Relaxed structures from a DFT study of interstitial H in amorphous InGaZnO4 (cooled at 3 K/ps)

They can include metastable forms and reference structures, such as a clean host or a free molecule. Learned potentials proposed many of the starting structures, and made any amorphous part.

A periodic cell (Ga24HIn24O96Zn24, charge -1), relaxed in HSE06:
169
Lattice="12.8984 0 0 0 12.8984 0 0 0 12.8984" pbc="T T T"
Zn 5.878 8.185 0.22
O 9.703 11.956 0.157
O 1.49 2.885 0.296
Ga 7.882 12.204 0.332
O 11.377 1.399 0.378
O 4.657 2.183 0.419
O 7.732 4.237 0.41
Zn 8.092 6.254 0.432
O 12.683 7.158 0.394
O 11.583 4.047 0.618
O 5.853 12.21 0.572
Ga 10.937 7.703 0.82
O 7.84 1.023 1.09
Zn 5.838 4.785 1.184
O 9.791 6.372 1.175
O 4.854 9.528 1.169
Ga 0.909 12.205 1.332
O 7.663 10.627 1.433
O 6.525 6.796 1.523
Zn 10.624 0.028 1.607
In 12.774 2.426 1.565
In 3.131 3.072 1.705
O 4.026 4.91 1.713
O 2.635 7.699 1.696
O 12.099 11.619 1.709
In 5.799 1.1 1.851
In 8.409 2.82 1.901
O 0.978 5.167 1.882
O 2.379 11.353 1.993
Zn 3.117 9.539 2.145
Ga 5.922 10.658 2.084
Zn 10.857 5.018 2.189
O 10.724 8.883 2.25
O 0.884 0.821 2.424
In 0.678 7.261 2.395
Zn 9.008 9.806 2.414
O 6.501 3.066 2.679
O 3.991 1.516 2.936
Zn 3.487 6.319 2.903
O 5.304 12.082 3.112
Zn 3.343 12.561 3.107
O 10.173 1.222 3.156
O 9.523 3.93 3.184
O 11.739 6.509 3.172
O 12.204 3.483 3.279
O 0.539 9.156 3.289
In 11.775 10.407 3.335
In 6.733 7.528 3.448
O 2.059 3.241 3.58
Ga 0.82 4.583 3.674
O 6.167 9.527 3.714
O 8.724 8.348 3.831
O 9.779 11.16 3.775
O 7.155 0.893 3.963
Ga 10.495 7.586 3.979
O 1.766 6.244 4.053
Zn 8.912 0.048 4.199
O 4.779 6.907 4.204
O 3.256 9.575 4.157
Zn 0.719 0.341 4.271
Ga 11.018 2.473 4.256
Ga 6.356 2.559 4.529
O 7.132 5.774 4.466
O 4.909 3.74 4.841
Ga 6.048 12.489 4.814
In 3.371 2.286 4.889
O 12.786 11.488 4.911
O 2.562 0.166 4.968
In 8.781 4.755 5.012
Ga 4.852 9.631 5.013
In 1.43 9.752 5.035
Ga 5.412 5.47 5.145
O 11.072 9.01 5.16
O 12.356 1.458 5.309
O 10.14 6.332 5.386
In 9.006 9.917 5.392
O 7.58 11.559 5.462
O 5.25 1.203 5.667
O 10.41 3.457 5.721
O 0.273 4.822 5.692
O 4.839 11.378 5.728
O 7.523 3.213 5.825
Ga 1.43 6.33 5.855
O 9.55 0.593 6.08
O 0.718 8.028 6.205
In 11.443 12.549 6.201
Zn 0.536 2.823 6.396
Zn 11.358 5.093 6.393
Ga 3.292 12.107 6.393
O 2.432 2.842 6.648
O 5.17 8.803 6.611
Zn 9.138 2.34 6.715
O 8.056 8.643 6.728
O 2.938 5.999 6.761
Ga 11.965 8.708 6.781
O 2.169 10.684 6.785
O 5.556 5.633 6.968
Zn 9.102 7.102 6.979
O 10.095 10.987 7.014
In 8.205 12.258 7.314
O 8.581 5.321 7.38
Ga 5.203 1.285 7.565
In 4.337 7.212 7.713
In 6.797 4.17 7.761
O 10.801 7.769 7.791
Ga 6.619 9.108 7.761
O 3.76 0.159 7.885
In 3.287 4.231 7.965
O 5.046 3.035 8.099
O 12.65 9.825 8.114
O 12.108 12.642 8.125
O 6.834 0.727 8.158
O 12.612 2.671 8.152
O 8.567 2.87 8.44
O 11.37 5.129 8.431
Ga 1.596 9.895 8.363
O 7.11 10.731 8.438
O 2.754 8.416 8.731
O 1.469 4.957 8.845
O 5.874 7.965 9.014
In 10.96 11.062 8.984
Ga 12.598 1.144 9.167
Ga 12.799 4.153 9.195
In 9.284 4.696 9.313
Ga 11.336 6.859 9.281
O 9.085 12.529 9.274
O 3.978 5.79 9.473
Zn 2.901 12.778 9.613
In 8.054 1.402 9.835
O 7.188 4.911 9.858
In 1.945 6.688 9.94
O 2.179 10.874 9.858
O 1.322 0.937 9.976
Ga 7.973 11.115 10.002
O 12.828 7.338 10.128
O 9.811 6.512 10.201
O 9.355 9.957 10.273
O 11.369 1.417 10.501
In 5.989 6.539 10.566
In 3.74 9.223 10.552
O 3.36 2.838 10.799
O 5.352 10.306 10.904
O 11.82 11.337 10.851
O 4.296 0.193 10.999
O 6.535 2.199 11.029
O 9.055 3.271 11.01
O 12.467 4.132 10.983
Zn 9.099 8.106 11.068
Zn 3.765 4.636 11.276
Zn 0.871 11.056 11.326
O 7.331 12.188 11.345
O 2.086 8.32 11.395
Ga 4.758 1.913 11.512
Ga 7.181 3.873 11.527
Zn 1.774 1.87 11.573
O 4.607 7.611 11.747
Ga 5.449 11.877 11.71
In 10.918 2.963 11.844
O 2.197 5.643 11.839
Zn 0.101 8.427 11.78
Zn 11.933 0.14 11.861
O 7.459 7.471 11.879
O 5.578 4.862 11.958
Zn 10.442 10.533 12.043
O 10.654 8.653 12.193
H 0.387 9.929 12.494
O 0.954 12.688 12.456
In 0.45 5.018 12.774
Zn 2.983 7.202 12.799

A periodic cell (Ga24HIn24O96Zn24, charge -1), relaxed in r2SCAN:
169
Lattice="12.8984 0 0 0 12.8984 0 0 0 12.8984" pbc="T T T"
Ga 7.843 12.241 0.193
O 1.476 2.929 0.253
Zn 3.419 6.501 0.267
Zn 5.938 8.144 0.297
O 9.675 11.856 0.283
O 11.367 1.368 0.363
O 4.648 2.174 0.376
O 7.689 4.235 0.411
Zn 8.065 6.217 0.405
O 12.636 7.094 0.373
O 5.854 12.175 0.404
O 11.57 4.046 0.613
Ga 10.904 7.673 0.814
O 7.812 1.021 1.069
O 4.78 9.494 1.149
O 9.744 6.364 1.183
Zn 5.897 4.714 1.345
O 7.603 10.564 1.319
Ga 0.965 12.226 1.277
In 12.762 2.426 1.545
In 3.123 3.097 1.648
O 3.986 5.05 1.594
O 6.52 6.747 1.573
O 12.159 11.627 1.629
Zn 10.625 12.896 1.62
O 2.685 7.648 1.679
In 5.798 1.089 1.794
O 1.017 5.16 1.841
In 8.436 2.784 1.918
O 2.45 11.366 1.918
Ga 5.903 10.652 2.025
Zn 10.845 5.012 2.182
O 10.735 8.913 2.181
Zn 2.991 9.499 2.212
In 0.695 7.26 2.324
Zn 9.034 9.877 2.282
O 0.944 0.841 2.389
O 6.481 3.157 2.647
O 4.005 1.551 2.901
Zn 3.485 6.366 3.039
O 5.324 12.117 3.022
O 10.155 1.281 3.093
O 11.743 6.518 3.126
Zn 3.349 12.59 3.073
O 9.509 3.96 3.2
O 0.627 9.188 3.181
O 12.204 3.498 3.272
In 11.812 10.41 3.263
O 2.101 3.294 3.533
In 6.78 7.548 3.482
Ga 0.819 4.597 3.653
O 6.149 9.547 3.664
O 9.806 11.209 3.658
O 8.752 8.377 3.756
O 7.158 0.967 3.884
O 1.752 6.264 4.045
Ga 10.501 7.585 3.954
Zn 8.908 0.076 4.152
Zn 0.734 0.342 4.23
O 3.247 9.545 4.16
Ga 11.009 2.488 4.26
O 4.803 6.958 4.262
Ga 6.35 2.617 4.518
O 7.138 5.819 4.564
Ga 6.062 12.532 4.746
O 4.896 3.812 4.831
O 2.577 0.165 4.919
In 3.379 2.292 4.86
O 12.818 11.487 4.855
Ga 4.854 9.634 4.991
In 1.402 9.739 5.032
In 8.789 4.759 5.056
O 11.098 9.03 5.079
Ga 5.416 5.527 5.241
O 12.371 1.457 5.265
In 9.026 9.949 5.297
O 10.162 6.354 5.384
O 7.614 11.615 5.356
O 5.275 1.244 5.612
O 4.858 11.404 5.648
O 10.42 3.46 5.745
O 0.275 4.824 5.673
O 7.516 3.219 5.848
Ga 1.402 6.355 5.856
O 9.578 0.631 6.009
O 0.644 8.029 6.154
In 11.46 12.539 6.171
Zn 0.52 2.82 6.375
Zn 11.372 5.108 6.396
Ga 3.298 12.088 6.356
O 2.414 2.869 6.595
O 8.041 8.634 6.603
O 5.173 8.834 6.608
O 2.941 6.077 6.74
O 2.213 10.64 6.748
Zn 9.14 2.33 6.765
Ga 11.915 8.774 6.76
O 10.15 10.947 6.904
Zn 9.098 7.123 6.968
O 5.492 5.653 7.072
In 8.243 12.261 7.26
O 8.597 5.342 7.396
Ga 5.255 1.285 7.532
Ga 6.665 9.139 7.705
O 3.775 0.206 7.796
In 6.809 4.182 7.823
In 3.35 4.273 7.846
In 4.282 7.347 7.797
O 10.768 7.821 7.798
O 6.89 0.751 8.117
O 12.532 2.683 8.1
O 5.052 3.034 8.078
O 12.631 9.846 8.095
O 12.128 12.637 8.102
O 11.413 5.181 8.419
Ga 1.606 9.903 8.372
O 7.172 10.755 8.359
O 8.584 2.876 8.488
O 2.564 8.327 8.738
O 1.529 4.887 8.831
In 10.951 11.08 8.989
Ga 12.565 1.158 9.139
O 5.932 8.079 9.055
O 9.202 12.472 9.131
Ga 12.819 4.142 9.161
Ga 11.365 6.901 9.264
In 9.298 4.727 9.354
O 4.012 5.833 9.492
Zn 2.883 12.861 9.508
O 2.087 11.084 9.659
O 1.311 1.045 9.911
In 8.101 1.344 9.908
O 7.185 5.01 9.881
In 1.976 6.664 9.86
Ga 7.934 11.162 10.036
O 12.886 7.32 10.144
O 9.857 6.561 10.233
O 9.362 9.982 10.296
H 6.026 9.646 10.425
O 11.326 1.377 10.487
In 5.886 6.623 10.583
O 4.412 0.13 10.809
O 3.363 2.767 10.806
O 6.491 2.314 10.939
O 11.87 11.268 10.918
O 9.046 3.341 11.044
O 12.468 4.121 10.952
Zn 9.065 8.152 11.034
O 6.407 10.35 10.981
Zn 3.758 4.565 11.139
Zn 0.959 11.182 11.198
O 7.682 12.583 11.239
Ga 4.796 1.821 11.461
Ga 7.122 3.941 11.516
Zn 1.746 1.849 11.566
Ga 5.063 11.571 11.73
In 10.905 2.947 11.832
O 2.21 5.745 11.783
Zn 12.777 8.394 11.769
Zn 11.934 0.114 11.853
O 7.426 7.497 11.904
O 4.432 7.681 11.919
O 5.501 4.968 11.963
In 3.45 9.613 12.007
Zn 10.395 10.546 12.04
O 1.387 9.485 12.104
O 10.75 8.65 12.153
O 0.996 12.77 12.413
In 0.437 5.029 12.723

A periodic cell (Ga24HIn24O96Zn24, charge -1), relaxed in HSE06:
169
Lattice="12.8984 0 0 0 12.8984 0 0 0 12.8984" pbc="T T T"
Ga 7.852 12.26 0.197
O 1.483 2.923 0.275
Zn 3.382 6.523 0.26
Zn 5.926 8.151 0.288
O 9.677 11.873 0.282
O 11.364 1.39 0.367
O 4.66 2.17 0.388
O 7.664 4.251 0.391
Zn 8.057 6.235 0.401
O 12.638 7.104 0.385
O 5.866 12.19 0.405
O 11.588 4.046 0.603
Ga 10.909 7.69 0.825
O 7.813 1.035 1.089
O 9.75 6.372 1.137
O 4.788 9.513 1.146
Zn 5.871 4.73 1.302
O 7.611 10.59 1.334
Ga 0.953 12.226 1.298
In 12.761 2.429 1.542
Zn 10.636 0.011 1.622
In 3.133 3.09 1.643
O 3.967 5.046 1.571
O 6.52 6.764 1.572
O 2.667 7.651 1.691
O 12.154 11.622 1.66
In 5.798 1.085 1.801
O 0.996 5.175 1.844
In 8.39 2.825 1.879
O 2.43 11.365 1.945
Ga 5.913 10.654 2.031
Zn 10.837 5.021 2.154
O 10.72 8.921 2.19
Zn 3.018 9.501 2.211
In 0.682 7.264 2.337
Zn 9.021 9.887 2.319
O 0.914 0.842 2.401
O 6.464 3.149 2.645
O 4.003 1.545 2.894
Zn 3.468 6.354 3.032
O 5.335 12.118 3.024
O 10.202 1.247 3.144
O 9.479 3.975 3.135
O 11.717 6.534 3.105
Zn 3.357 12.583 3.082
O 0.595 9.175 3.212
O 12.212 3.481 3.277
In 11.798 10.405 3.28
O 2.121 3.307 3.521
In 6.774 7.543 3.482
Ga 0.821 4.588 3.645
O 6.136 9.532 3.663
O 9.803 11.192 3.697
O 8.739 8.377 3.771
O 7.163 0.96 3.899
O 1.737 6.253 4.046
Ga 10.487 7.587 3.961
Zn 8.922 0.083 4.177
Zn 0.732 0.324 4.241
O 4.81 6.922 4.239
O 3.243 9.535 4.169
Ga 11.064 2.442 4.284
Ga 6.354 2.605 4.516
O 7.153 5.837 4.583
In 3.387 2.295 4.842
O 4.909 3.801 4.827
Ga 6.069 12.528 4.751
O 2.579 0.171 4.923
O 12.801 11.479 4.871
In 8.795 4.737 4.997
Ga 4.851 9.638 4.993
In 1.403 9.736 5.03
O 11.083 9.016 5.097
Ga 5.431 5.513 5.23
O 12.396 1.445 5.304
In 9.03 9.944 5.323
O 10.146 6.325 5.362
O 7.61 11.608 5.377
O 5.274 1.24 5.608
O 4.849 11.405 5.639
O 10.409 3.447 5.711
O 0.27 4.827 5.679
O 7.522 3.232 5.83
Ga 1.394 6.356 5.852
O 9.583 0.621 6.044
O 0.649 8.036 6.149
In 11.46 12.53 6.192
Zn 0.552 2.828 6.397
Zn 11.356 5.088 6.396
Ga 3.296 12.091 6.354
O 2.448 2.889 6.574
O 8.057 8.636 6.628
O 5.18 8.83 6.604
O 2.206 10.645 6.741
Zn 9.132 2.34 6.763
O 2.922 6.098 6.754
Ga 11.923 8.768 6.765
O 10.152 10.947 6.922
Zn 9.102 7.103 6.95
O 5.468 5.637 7.061
In 8.24 12.251 7.268
O 8.601 5.326 7.406
Ga 5.248 1.294 7.521
Ga 6.666 9.135 7.708
O 3.776 0.209 7.79
In 6.813 4.195 7.811
In 3.372 4.294 7.818
In 4.278 7.354 7.792
O 10.799 7.77 7.769
O 6.875 0.736 8.107
O 12.576 2.675 8.12
O 5.063 3.044 8.064
O 12.629 9.844 8.097
O 12.118 12.641 8.116
O 11.415 5.149 8.429
Ga 1.605 9.902 8.366
O 7.178 10.746 8.367
O 8.562 2.869 8.497
O 2.562 8.325 8.738
O 1.549 4.871 8.832
O 5.922 8.07 9.044
In 10.945 11.093 8.996
O 9.188 12.476 9.13
Ga 12.585 1.152 9.151
Ga 12.835 4.138 9.173
Ga 11.369 6.875 9.252
In 9.284 4.729 9.355
O 4.009 5.843 9.482
Zn 2.901 12.847 9.512
O 2.095 11.072 9.658
In 1.971 6.654 9.838
O 1.322 1.017 9.933
In 8.057 1.33 9.881
O 7.174 5.017 9.869
Ga 7.939 11.165 10.041
O 12.887 7.297 10.13
O 9.853 6.567 10.207
O 9.366 9.992 10.298
H 6.025 9.666 10.428
O 11.358 1.398 10.498
In 5.88 6.631 10.578
O 4.418 0.132 10.83
O 3.376 2.764 10.833
O 6.5 2.317 10.946
O 11.863 11.285 10.911
O 9.069 3.39 11.048
O 12.491 4.123 10.962
Zn 9.079 8.15 11.033
O 6.407 10.366 10.979
Zn 3.749 4.574 11.121
Zn 0.949 11.185 11.192
O 7.692 12.591 11.239
Ga 4.808 1.82 11.476
Ga 7.122 3.954 11.493
Zn 1.762 1.848 11.577
Ga 5.067 11.573 11.746
In 10.918 2.963 11.823
O 2.196 5.753 11.77
Zn 12.779 8.371 11.76
Zn 11.936 0.127 11.862
O 5.497 4.976 11.939
O 7.417 7.502 11.887
O 4.423 7.69 11.914
In 3.442 9.613 11.942
Zn 10.398 10.556 12.039
O 1.397 9.469 12.055
O 10.754 8.66 12.161
O 0.984 12.753 12.434
In 0.44 5.037 12.731

A periodic cell (Ga24HIn24O96Zn24, charge -1), relaxed in r2SCAN:
169
Lattice="12.8984 0 0 0 12.8984 0 0 0 12.8984" pbc="T T T"
O 9.719 11.974 0.098
Zn 3.536 6.683 0.216
Ga 7.79 12.27 0.172
O 11.364 1.362 0.317
O 1.489 2.953 0.285
O 4.641 2.223 0.386
O 7.666 4.237 0.405
Zn 7.987 6.29 0.45
O 12.661 7.08 0.378
O 5.809 12.239 0.448
O 11.618 4.07 0.585
Ga 10.913 7.612 0.829
O 7.828 1.013 1.098
O 9.731 6.304 1.122
O 4.923 9.563 1.117
Zn 5.864 4.765 1.315
O 7.685 10.717 1.386
Ga 0.929 12.106 1.433
In 12.763 2.401 1.527
Zn 10.65 0 1.642
O 3.951 5.072 1.562
O 6.464 6.69 1.568
O 12.103 11.549 1.608
In 3.139 3.118 1.663
O 2.702 7.662 1.68
In 5.776 1.088 1.798
In 8.384 2.83 1.861
O 1.01 5.18 1.9
O 10.697 8.916 2.122
Zn 3.183 9.492 2.087
Ga 5.971 10.667 2.093
O 2.418 11.304 2.092
Zn 10.832 4.985 2.166
In 0.714 7.27 2.34
Zn 8.996 9.806 2.32
O 0.846 0.786 2.417
O 6.455 3.112 2.657
O 3.972 1.513 2.901
Zn 3.475 6.357 3.009
O 10.214 1.2 3.143
O 11.703 6.53 3.072
O 5.337 12.107 3.083
O 9.505 3.913 3.177
O 0.547 9.161 3.207
Zn 3.378 12.545 3.154
O 12.198 3.476 3.264
In 11.748 10.369 3.301
In 6.72 7.515 3.414
O 2.077 3.262 3.534
Ga 0.813 4.582 3.683
O 8.725 8.329 3.744
O 6.191 9.539 3.715
O 9.764 11.176 3.686
O 7.17 0.928 3.95
Ga 10.462 7.532 3.964
O 1.753 6.258 4.083
O 3.28 9.497 4.119
Zn 8.913 0.057 4.184
Zn 0.716 0.323 4.276
Ga 11.031 2.448 4.268
O 4.772 6.922 4.27
Ga 6.341 2.57 4.521
O 7.139 5.842 4.608
O 4.885 3.769 4.789
Ga 6.057 12.511 4.805
In 3.363 2.268 4.859
O 12.786 11.462 4.871
O 2.548 0.152 4.973
In 8.764 4.708 5.026
Ga 4.853 9.626 5.009
In 1.438 9.74 4.975
O 11.045 8.988 5.068
Ga 5.415 5.477 5.194
O 12.369 1.438 5.314
In 8.976 9.913 5.298
O 10.138 6.291 5.371
O 7.57 11.556 5.441
O 5.24 1.217 5.638
O 10.389 3.41 5.739
O 0.251 4.827 5.689
O 4.814 11.393 5.685
O 7.492 3.194 5.85
Ga 1.346 6.392 5.869
O 9.552 0.558 6.063
O 0.631 8.088 6.167
In 11.442 12.507 6.217
Zn 0.532 2.781 6.407
Zn 11.338 5.049 6.403
Ga 3.266 12.075 6.415
O 2.42 2.905 6.584
O 5.154 8.839 6.636
O 8.048 8.636 6.656
Ga 11.872 8.792 6.75
Zn 9.104 2.274 6.762
O 2.179 10.608 6.76
O 2.77 6.199 6.94
Zn 9.058 7.081 6.945
O 10.166 10.854 6.911
O 5.339 5.528 7.033
In 8.196 12.175 7.337
O 8.562 5.305 7.388
Ga 5.216 1.254 7.555
O 10.787 7.711 7.734
Ga 6.654 9.113 7.75
In 6.775 4.152 7.815
In 3.383 4.287 7.839
In 4.302 7.323 7.805
O 3.716 0.2 7.864
O 6.846 0.7 8.125
O 12.544 2.58 8.121
O 5.042 2.993 8.102
O 12.575 9.771 8.173
O 12.113 12.554 8.156
O 11.408 5.066 8.446
Ga 1.532 9.915 8.374
O 8.546 2.834 8.485
O 7.078 10.715 8.485
O 1.557 4.772 8.883
O 6.007 7.881 8.947
O 2.65 8.472 9.037
In 10.844 11.016 9
O 9.184 12.419 9.148
Ga 12.459 1.085 9.212
Ga 12.834 4.054 9.153
Ga 11.368 6.822 9.212
In 9.256 4.682 9.342
O 4.008 5.804 9.477
Zn 2.816 0.026 9.596
O 2.01 11.118 9.668
In 1.99 6.587 9.836
In 8.068 1.3 9.88
O 7.154 4.961 9.866
O 1.17 0.991 10.081
O 12.884 7.145 10.128
O 9.871 6.501 10.198
Ga 7.767 11.011 10.206
O 9.31 9.927 10.32
O 11.065 1.423 10.398
In 5.905 6.601 10.585
O 3.377 2.813 10.737
O 11.722 11.33 10.942
O 4.258 0.088 10.989
O 6.46 2.281 10.954
O 12.742 3.823 10.988
Zn 9.074 8.073 10.984
O 9.05 3.384 11.07
In 3.294 9.58 11.086
Zn 3.792 4.593 11.172
Zn 0.73 11.194 11.157
O 7.676 12.603 11.226
Zn 1.573 2.357 11.33
O 6.469 10.289 11.386
Ga 4.748 1.805 11.487
Ga 7.111 3.912 11.52
Zn 10.981 0.06 11.744
O 4.44 7.755 11.739
Zn 12.769 8.297 11.715
In 10.922 2.991 11.83
O 2.254 5.771 11.809
O 1.334 9.447 11.83
Ga 5.028 11.453 11.821
O 7.447 7.5 11.864
O 5.515 4.97 11.972
O 10.759 8.556 12.129
Zn 10.337 10.395 12.094
H 2.271 12.621 12.445
Zn 6.023 8.736 12.617
O 1.313 12.518 12.551
In 0.517 5.046 12.779

A periodic cell (Ga24HIn24O96Zn24, charge -1), relaxed in HSE06:
169
Lattice="12.8984 0 0 0 12.8984 0 0 0 12.8984" pbc="T T T"
O 9.722 12.001 0.103
Zn 3.406 6.768 0.166
Ga 7.798 12.299 0.188
O 11.386 1.384 0.319
O 1.5 2.965 0.311
O 4.656 2.235 0.388
O 7.562 4.305 0.395
Zn 8.017 6.342 0.408
O 12.659 7.09 0.385
O 5.814 12.256 0.459
O 11.643 4.071 0.584
Ga 10.917 7.629 0.848
O 7.83 1.038 1.122
Zn 5.761 5.002 1.051
O 9.743 6.306 1.083
O 4.885 9.625 1.098
O 7.686 10.74 1.392
In 12.772 2.412 1.535
O 3.91 5.103 1.52
O 6.473 6.859 1.477
Ga 0.921 12.108 1.468
Zn 10.683 0.025 1.637
O 12.103 11.537 1.636
In 3.167 3.126 1.655
O 2.657 7.687 1.683
In 5.757 1.089 1.803
In 8.264 2.913 1.816
O 0.986 5.208 1.907
Zn 10.824 4.981 2.147
O 10.668 8.931 2.131
Zn 3.18 9.506 2.105
Ga 5.967 10.693 2.072
O 2.387 11.306 2.162
O 0.813 0.791 2.433
In 0.682 7.282 2.355
Zn 8.967 9.822 2.369
O 6.428 2.98 2.735
O 3.938 1.502 2.878
Zn 3.438 6.368 2.993
O 11.662 6.55 3.043
O 9.473 3.902 3.1
O 5.365 12.128 3.093
O 10.35 1.116 3.228
O 0.512 9.155 3.236
Zn 3.396 12.538 3.187
O 12.216 3.465 3.281
In 11.725 10.366 3.319
In 6.711 7.51 3.399
O 2.12 3.309 3.52
Ga 0.821 4.585 3.682
O 6.154 9.525 3.678
O 9.749 11.143 3.742
O 8.702 8.323 3.764
Ga 10.435 7.527 3.972
O 7.244 0.855 4.084
O 1.729 6.271 4.08
O 3.264 9.448 4.138
Zn 8.986 0.055 4.214
O 4.793 6.867 4.22
Zn 0.71 0.301 4.29
Ga 11.115 2.394 4.31
O 7.157 5.809 4.543
Ga 6.364 2.496 4.576
In 3.375 2.274 4.832
O 4.916 3.727 4.833
Ga 6.091 12.464 4.834
O 12.764 11.452 4.89
O 2.544 0.169 4.983
In 8.772 4.661 4.96
Ga 4.847 9.627 4.994
In 1.432 9.738 4.977
O 11.033 8.965 5.081
Ga 5.444 5.439 5.159
O 10.114 6.246 5.338
In 8.992 9.889 5.345
O 12.416 1.424 5.377
O 7.531 11.443 5.534
O 5.23 1.19 5.636
O 10.386 3.385 5.71
O 0.25 4.838 5.695
O 4.779 11.387 5.658
O 7.514 3.195 5.866
Ga 1.338 6.401 5.866
O 9.569 0.527 6.121
O 0.638 8.1 6.169
In 11.455 12.49 6.256
Zn 0.576 2.779 6.444
Zn 11.324 5.029 6.401
Ga 3.255 12.086 6.416
O 2.46 2.92 6.562
O 5.175 8.833 6.608
O 8.076 8.609 6.696
Zn 9.114 2.27 6.786
Ga 11.878 8.798 6.755
O 2.16 10.625 6.751
O 2.781 6.207 6.912
Zn 9.073 7.039 6.933
O 10.195 10.829 6.944
O 5.36 5.536 7
O 8.583 5.269 7.395
In 8.194 12.15 7.357
Ga 5.196 1.265 7.544
O 10.837 7.639 7.679
Ga 6.66 9.111 7.738
In 6.785 4.16 7.8
In 3.405 4.309 7.797
In 4.307 7.327 7.764
O 3.708 0.204 7.864
O 6.815 0.671 8.107
O 5.054 3.006 8.09
O 12.599 2.573 8.154
O 12.572 9.769 8.182
O 12.112 12.559 8.187
Ga 1.527 9.919 8.364
O 8.539 2.812 8.528
O 11.412 5.029 8.46
O 7.086 10.691 8.517
O 1.571 4.784 8.857
O 5.979 7.888 8.921
O 2.647 8.47 9
In 10.836 11.038 9.02
O 9.181 12.437 9.144
Ga 12.479 1.085 9.24
Ga 12.859 4.057 9.168
Ga 11.378 6.795 9.187
In 9.254 4.684 9.346
O 3.999 5.82 9.442
Zn 2.833 0.016 9.615
O 2.011 11.113 9.659
In 7.988 1.245 9.839
O 7.146 4.973 9.837
In 1.982 6.604 9.79
O 1.178 0.97 10.123
O 9.867 6.525 10.146
O 12.884 7.133 10.106
Ga 7.741 10.973 10.243
O 9.314 9.947 10.335
O 11.086 1.45 10.414
In 5.895 6.626 10.547
O 3.387 2.809 10.757
O 11.724 11.345 10.948
O 4.291 0.094 10.997
O 6.483 2.288 10.966
O 12.77 3.831 11
Zn 9.096 8.08 10.97
O 9.09 3.525 11.131
Zn 3.756 4.613 11.11
In 3.296 9.596 11.065
Zn 0.735 11.183 11.158
O 7.668 12.583 11.23
Zn 1.586 2.356 11.352
O 6.457 10.269 11.423
Ga 4.762 1.811 11.498
Ga 7.128 3.936 11.476
Zn 10.98 0.08 11.747
O 4.425 7.762 11.72
Zn 12.76 8.274 11.702
In 10.945 3.008 11.83
O 2.22 5.787 11.77
O 7.444 7.492 11.804
O 1.339 9.416 11.779
Ga 5.033 11.447 11.842
O 5.492 4.989 11.894
O 10.758 8.567 12.145
Zn 10.346 10.412 12.102
H 2.287 12.559 12.488
O 1.332 12.468 12.586
Zn 6.003 8.69 12.659
In 0.521 5.053 12.792
